Relaxed surfaces of SrRuSn4 (I4/mcm)

Miller indices refer to the conventional cell with roughly a = 6.5 Å, c = 14.1 Å. A slab's termination, or an adsorbate's site, needn't be the most stable one. Unless it was free, the lattice is the bulk crystal's, which may come from another functional.

A (001) slab (4 Ru, 16 Sn and 4 Sr atoms), relaxed in r2SCAN with the first 8 atoms held:
24
Lattice="6.7709 0 0 0 6.7709 0 0 0 27.0919" pbc="T T F"
Ru 0 0 11.201
Ru 3.385 3.385 11.201
Sn 4.458 1.073 12.389
Sn 1.073 2.313 12.389
Sn 5.698 4.458 12.389
Sn 2.313 5.698 12.389
Sr 0 0 14.702
Sr 3.385 3.385 14.702
Sr 0 0 7.864
Sr 3.385 3.385 7.864
Sn 2.302 1.083 9.971
Sn 5.688 2.302 9.971
Sn 1.083 4.468 9.971
Sn 4.468 5.688 9.971
Sn 4.459 1.073 16.897
Sn 1.073 2.312 16.897
Sn 5.698 4.459 16.897
Sn 2.312 5.698 16.897
Ru 0 0 18.24
Ru 3.385 3.385 18.24
Sn 2.326 1.059 19.28
Sn 5.711 2.326 19.28
Sn 1.059 4.445 19.28
Sn 4.445 5.711 19.28

A (001) slab (4 Ru, 16 Sn and 4 Sr atoms), relaxed in r2SCAN:
24
Lattice="6.7709 0 0 0 6.7709 0 0 0 29.4049" pbc="T T F"
Sr 0 0 8.195
Sn 4.367 1.184 9.984
Sn 1.184 2.404 9.984
Sn 5.587 4.367 9.984
Sn 2.404 5.587 9.984
Ru 0 0 11.187
Ru 3.385 3.385 11.335
Sn 2.296 1.03 12.366
Sn 5.741 2.296 12.366
Sn 1.03 4.475 12.366
Sn 4.475 5.741 12.366
Sr 3.385 3.385 14.647
Sr 0 0 14.758
Sn 2.356 1.09 17.039
Sn 5.681 2.356 17.039
Sn 1.09 4.415 17.039
Sn 4.415 5.681 17.039
Ru 0 0 18.07
Ru 3.385 3.385 18.218
Sn 4.569 0.981 19.421
Sn 0.981 2.201 19.421
Sn 5.79 4.569 19.421
Sn 2.201 5.79 19.421
Sr 3.385 3.385 21.21

A (105) slab (8 Ru, 32 Sn and 8 Sr atoms), relaxed in r2SCAN with the first 21 atoms held:
48
Lattice="6.7709 0 0 -3.3854 18.3184 0 0 0 27.908" pbc="T T F"
Sn 4.458 2.784 11.623
Sn -1.073 13.937 12.016
Ru 0 16.528 12.229
Sn 2.313 0.802 12.443
Sn 1.073 11.955 12.836
Sr 3.385 5.805 12.876
Sn 2.313 17.974 12.917
Sn 4.458 10.809 13.31
Ru 3.385 13.4 13.524
Sn -2.313 15.992 13.737
Sn 2.313 8.827 14.13
Sr 0 2.677 14.171
Sn 1.073 14.845 14.212
Sn -1.073 7.68 14.604
Ru 0 10.272 14.818
Sn -1.073 12.863 15.032
Sn 1.073 5.698 15.424
Sn 2.313 11.717 15.506
Sr 0 17.867 15.465
Sn 4.458 4.552 15.898
Ru 3.385 7.143 16.112
Sr -0.041 0.462 8.052
Sn 1.329 5.711 8.798
Sn 5.661 3.453 8.886
Sr -0.018 15.287 9.214
Sn 2.311 2.135 9.451
Ru 3.358 4.556 9.956
Sn 5.452 6.147 10.117
Sn 1.019 18.282 10.25
Sr 3.393 12.157 10.493
Sn -2.342 17.114 10.681
Ru -0.012 1.406 11.021
Sn 0.902 4.092 11.264
Sn 2.312 15.088 11.525
Sr 0.021 8.866 11.744
Sn 4.462 9.713 16.321
Sn 2.29 2.607 16.593
Sr 3.347 14.857 16.705
Sn 1.068 8.549 16.788
Sn 5.834 1.273 16.967
Ru 0.022 4.01 17.407
Sn -1.057 6.581 17.623
Sn 2.365 5.389 18.085
Sn -2.09 17.647 18.202
Ru 3.369 0.937 18.403
Sn 4.521 3.337 18.779
Sn 1.027 2.143 19.318
Sn 2.053 18.179 19.553

A (114) slab (8 Ru, 32 Sn and 8 Sr atoms), relaxed in r2SCAN:
48
Lattice="9.5755 0 0 4.7877 11.8627 0 0 0 26.8322" pbc="T T F"
Sn 11.969 6.027 7.675
Sn 7.182 4.614 8.699
Sn 3.978 8.395 8.701
Sn 10.385 8.395 8.701
Ru 4.811 5.913 9.255
Ru 9.552 5.913 9.255
Sr 9.626 11.747 9.36
Sr 14.313 11.747 9.36
Sn 3.907 3.345 9.546
Sn 10.456 3.345 9.546
Sn 7.182 7.39 9.519
Sn 7.182 2.107 10.43
Sn 11.969 6.034 10.667
Sn 2.394 0.628 11.465
Sn 5.678 4.672 11.551
Sn 8.685 4.672 11.551
Ru 4.788 2.019 11.929
Ru 9.575 2.019 11.929
Sr 4.827 7.986 12.022
Sr 9.536 7.986 12.022
Sn 2.394 3.457 12.358
Sn 10.467 11.25 12.52
Sn 13.471 11.25 12.52
Sn 7.182 2.024 13.407
Sn 7.182 10.108 13.425
Sn 0.892 0.882 14.312
Sn 3.896 0.882 14.312
Sn 11.969 8.675 14.475
Sr 4.827 4.145 14.811
Sr 9.536 4.145 14.811
Ru 4.788 10.112 14.903
Ru 9.575 10.112 14.903
Sn 5.678 7.46 15.281
Sn 8.685 7.46 15.281
Sn 11.969 11.504 15.368
Sn 11.969 6.097 16.166
Sn 7.182 10.025 16.402
Sn 7.182 4.741 17.313
Sn 3.907 8.786 17.286
Sn 10.456 8.786 17.286
Sr 4.737 0.385 17.472
Sr 9.626 0.385 17.472
Ru 4.811 6.218 17.577
Ru 9.552 6.218 17.577
Sn 3.978 3.736 18.131
Sn 10.385 3.736 18.131
Sn 7.182 7.518 18.133
Sn 11.969 6.105 19.157
